Relaxed structures: Fm-3m LiCl(100) on I-43m Li3NbO4(100)

5 cells of LiCl(100) on 1 of Li3NbO4(100), with [031] along [001]; the film is strained by +4.0% and +4.0% in the plane and −2.4% along its normal. The learned potential PET-MAD placed the film on the substrate, for up to three pairs of terminations. DFT then relaxed up to 6 Å on each side of the interface, with the rest of the substrate held and the rest of the film rigid, and the same atoms of each slab alone.

The interface (40 Cl, 100 Li, 20 Nb and 80 O atoms), relaxed in r2SCAN+rVV10:
240
Lattice="8.3594 0 0 0 8.3594 0 0 0 53.76" pbc="T T F"
O 3.274 3.271 7.31
O 5.087 5.08 7.299
Li 3.192 0.909 7.397
Li 7.304 1.058 7.42
O 5.178 1.194 7.364
Li 0.918 3.193 7.4
O 7.164 3.179 7.365
O 1.199 5.178 7.367
Li 7.44 5.166 7.395
O 3.184 7.162 7.362
Li 1.058 7.301 7.424
Li 5.168 7.451 7.395
O 1.038 1.033 7.549
O 7.321 7.318 7.547
Nb 5.292 3.066 7.639
Nb 3.071 5.291 7.639
Nb 1.186 1.184 9.392
Nb 7.175 7.173 9.39
O 1.033 3.051 9.549
O 5.226 3.132 9.488
O 3.135 5.228 9.488
O 3.052 1.031 9.551
Li 5.063 0.999 9.571
O 7.407 0.953 9.618
Li 7.359 3.295 9.569
Li 1 5.065 9.568
O 7.325 5.308 9.55
O 5.309 7.326 9.55
O 0.954 7.404 9.617
Li 3.296 7.358 9.572
Li 3.157 3.155 9.738
Li 5.204 5.2 9.742
O 0.947 0.946 11.538
Li 5.197 3.16 11.503
Li 3.16 5.199 11.503
O 7.413 7.413 11.54
Li 3.287 1 11.589
O 5.316 1.031 11.615
O 7.328 3.043 11.614
Li 1.003 3.285 11.587
Li 7.357 5.072 11.59
O 1.031 5.316 11.616
O 3.044 7.327 11.616
Li 5.074 7.355 11.588
O 3.149 3.149 11.717
O 5.21 5.21 11.717
Nb 7.181 1.179 11.758
Nb 1.179 7.181 11.758
O 7.329 1.031 13.622
Nb 3.001 3.001 13.58
Nb 5.358 5.358 13.58
O 1.031 7.329 13.622
Li 5.191 0.886 13.748
O 3.149 1.137 13.729
O 1.137 3.149 13.729
Li 7.473 3.169 13.748
Li 0.886 5.191 13.748
O 7.222 5.21 13.729
O 5.21 7.222 13.729
Li 3.169 7.473 13.748
O 5.133 3.227 13.806
O 3.227 5.133 13.806
Li 1.011 1.011 13.873
Li 7.349 7.349 13.873
Li 7.349 1.011 15.645
Li 1.011 7.349 15.645
O 3.227 3.227 15.712
O 5.133 5.133 15.712
Li 3.169 0.886 15.77
O 5.21 1.137 15.79
O 7.222 3.149 15.79
Li 0.886 3.169 15.77
O 1.137 5.21 15.79
Li 7.473 5.191 15.77
O 3.149 7.222 15.79
Li 5.191 7.473 15.77
O 1.031 1.031 15.896
Nb 5.358 3.001 15.938
Nb 3.001 5.358 15.938
O 7.329 7.329 15.896
Nb 1.179 1.179 17.76
O 5.21 3.149 17.802
O 3.149 5.21 17.802
Nb 7.181 7.181 17.76
O 3.042 1.031 17.908
Li 5.066 1.011 17.928
O 1.031 3.042 17.908
Li 7.349 3.293 17.928
Li 1.011 5.066 17.928
O 7.329 5.317 17.908
Li 3.293 7.349 17.928
O 5.317 7.329 17.908
O 7.406 0.953 17.986
O 0.953 7.406 17.986
Li 3.169 3.169 18.053
Li 5.191 5.191 18.053
Li 5.191 3.169 19.825
Li 3.169 5.191 19.825
O 0.953 0.953 19.892
Li 3.293 1.011 19.95
Li 1.011 3.293 19.95
Li 7.349 5.066 19.95
Li 5.066 7.349 19.95
O 7.406 7.406 19.892
O 5.317 1.031 19.97
O 7.329 3.042 19.97
O 1.031 5.317 19.97
O 3.042 7.329 19.97
Nb 7.181 1.179 20.117
O 3.149 3.149 20.076
O 5.21 5.21 20.076
Nb 1.179 7.181 20.117
Nb 3.001 2.996 21.941
Nb 5.358 5.365 21.941
O 7.339 1.027 21.98
O 1.02 7.336 21.98
Li 5.182 0.878 22.112
O 3.142 1.133 22.089
O 1.137 3.139 22.092
O 5.134 3.232 22.145
Li 7.492 3.18 22.111
O 3.223 5.129 22.145
Li 0.867 5.181 22.111
O 7.221 5.223 22.092
O 5.212 7.229 22.088
Li 3.173 7.484 22.111
Li 1.023 1.016 22.218
Li 7.336 7.35 22.227
Li 7.364 1.025 23.972
Li 0.998 7.348 23.97
O 5.221 1.133 24.142
O 7.255 3.137 24.146
O 3.22 3.216 24.061
O 5.136 5.145 24.058
O 3.12 7.23 24.137
Li 3.152 0.874 24.181
Li 0.904 3.136 24.186
O 1.101 5.223 24.151
Li 7.459 5.229 24.181
Li 5.187 7.491 24.172
O 1.02 0.992 24.342
Nb 5.388 2.997 24.263
Nb 2.969 5.366 24.262
O 7.346 7.391 24.324
O 5.219 3.186 26.091
O 3.146 5.181 26.09
Nb 1.151 1.107 26.201
Li 3.175 3.145 26.207
Li 5.198 5.231 26.153
Nb 7.181 7.269 26.18
O 3.025 0.942 26.323
Li 5.032 1.053 26.305
O 1.073 2.986 26.315
Li 7.365 3.315 26.332
Li 0.983 5.076 26.309
O 7.287 5.393 26.277
Li 3.306 7.279 26.345
O 5.307 7.401 26.253
O 7.467 0.971 26.639
O 0.851 7.418 26.659
Li 7.242 1.416 28.622
Li 0.922 7.017 28.642
Cl 4.837 2.438 29.041
Cl 8.202 4.125 29.044
Cl 3.209 6.072 29.033
Cl 6.739 7.367 29.017
Cl 1.482 1.035 29.072
Li 3.829 0.186 29.251
Li 2.191 3.514 29.251
Li 5.955 4.968 29.266
Li 4.929 2.495 31.543
Li 8.226 4.205 31.536
Li 3.153 5.971 31.542
Cl 4.052 0.047 31.582
Li 1.383 0.864 31.614
Cl 7.363 1.672 31.552
Cl 2.367 3.421 31.579
Cl 5.711 5.039 31.578
Cl 0.72 6.751 31.559
Li 6.665 7.569 31.575
Li 4.04 0.044 34.044
Cl 1.532 0.88 34.044
Li 7.384 1.716 34.044
Cl 4.876 2.551 34.044
Li 2.368 3.387 34.044
Cl 8.22 4.223 34.044
Li 5.712 5.059 34.044
Cl 3.204 5.895 34.044
Li 0.696 6.731 34.044
Cl 6.548 7.567 34.044
Cl 4.04 0.044 36.526
Li 1.532 0.88 36.526
Cl 7.384 1.716 36.526
Li 4.876 2.551 36.526
Cl 2.368 3.387 36.526
Li 8.22 4.223 36.526
Cl 5.712 5.059 36.526
Li 3.204 5.895 36.526
Cl 0.696 6.731 36.526
Li 6.548 7.567 36.526
Li 4.04 0.044 39.008
Cl 1.532 0.88 39.008
Li 7.384 1.716 39.008
Cl 4.876 2.551 39.008
Li 2.368 3.387 39.008
Cl 8.22 4.223 39.008
Li 5.712 5.059 39.008
Cl 3.204 5.895 39.008
Li 0.696 6.731 39.008
Cl 6.548 7.567 39.008
Cl 4.04 0.044 41.489
Li 1.532 0.88 41.489
Cl 7.384 1.716 41.489
Li 4.876 2.551 41.489
Cl 2.368 3.387 41.489
Li 8.22 4.223 41.489
Cl 5.712 5.059 41.489
Li 3.204 5.895 41.489
Cl 0.696 6.731 41.489
Li 6.548 7.567 41.489
Cl 1.529 0.877 43.944
Cl 4.873 2.548 43.944
Cl 8.217 4.22 43.944
Cl 3.201 5.892 43.944
Cl 6.545 7.564 43.944
Li 4.055 0.052 44.005
Li 7.399 1.724 44.005
Li 2.383 3.396 44.005
Li 5.727 5.068 44.005
Li 0.712 6.74 44.005
Li 1.537 0.883 46.324
Li 4.881 2.555 46.324
Li 8.224 4.227 46.324
Li 3.209 5.899 46.324
Li 6.553 7.57 46.324
Cl 4.041 0.041 46.498
Cl 7.384 1.713 46.498
Cl 2.369 3.385 46.498
Cl 5.712 5.056 46.498
Cl 0.697 6.728 46.498

The strained slab of Fm-3m LiCl(100) alone (40 Cl and 40 Li atoms), relaxed in r2SCAN+rVV10:
80
Lattice="8.3594 0 0 0 8.3594 0 0 0 30.72" pbc="T T F"
Cl 1.516 0.887 6.629
Cl 4.859 2.559 6.629
Cl 8.203 4.231 6.629
Cl 3.188 5.902 6.629
Cl 6.531 7.574 6.629
Li 4.026 0.053 6.803
Li 7.369 1.725 6.803
Li 2.354 3.397 6.803
Li 5.697 5.069 6.803
Li 0.682 6.74 6.803
Li 1.518 0.889 9.123
Li 4.862 2.561 9.123
Li 8.205 4.233 9.123
Li 3.19 5.905 9.123
Li 6.533 7.577 9.123
Cl 4.024 0.053 9.183
Cl 7.368 1.724 9.183
Cl 2.352 3.396 9.183
Cl 5.696 5.068 9.183
Cl 0.68 6.74 9.183
Li 4.024 0.054 11.637
Cl 1.517 0.89 11.637
Li 7.368 1.726 11.637
Cl 4.861 2.562 11.637
Li 2.353 3.398 11.637
Cl 8.204 4.234 11.637
Li 5.696 5.07 11.637
Cl 3.189 5.906 11.637
Li 0.681 6.742 11.637
Cl 6.532 7.578 11.637
Cl 4.024 0.054 14.119
Li 1.517 0.89 14.119
Cl 7.368 1.726 14.119
Li 4.861 2.562 14.119
Cl 2.353 3.398 14.119
Li 8.204 4.234 14.119
Cl 5.696 5.07 14.119
Li 3.189 5.906 14.119
Cl 0.681 6.742 14.119
Li 6.532 7.578 14.119
Li 4.024 0.054 16.601
Cl 1.517 0.89 16.601
Li 7.368 1.726 16.601
Cl 4.861 2.562 16.601
Li 2.353 3.398 16.601
Cl 8.204 4.234 16.601
Li 5.696 5.07 16.601
Cl 3.189 5.906 16.601
Li 0.681 6.742 16.601
Cl 6.532 7.578 16.601
Cl 4.024 0.054 19.082
Li 1.517 0.89 19.082
Cl 7.368 1.726 19.082
Li 4.861 2.562 19.082
Cl 2.353 3.398 19.082
Li 8.204 4.234 19.082
Cl 5.696 5.07 19.082
Li 3.189 5.906 19.082
Cl 0.681 6.742 19.082
Li 6.532 7.578 19.082
Cl 1.514 0.887 21.537
Cl 4.858 2.559 21.537
Cl 8.201 4.231 21.537
Cl 3.186 5.903 21.537
Cl 6.529 7.575 21.537
Li 4.04 0.063 21.598
Li 7.384 1.735 21.598
Li 2.368 3.406 21.598
Li 5.712 5.078 21.598
Li 0.696 6.75 21.598
Li 1.522 0.893 23.917
Li 4.865 2.565 23.917
Li 8.209 4.237 23.917
Li 3.193 5.909 23.917
Li 6.537 7.581 23.917
Cl 4.025 0.051 24.091
Cl 7.369 1.723 24.091
Cl 2.353 3.395 24.091
Cl 5.697 5.067 24.091
Cl 0.681 6.739 24.091
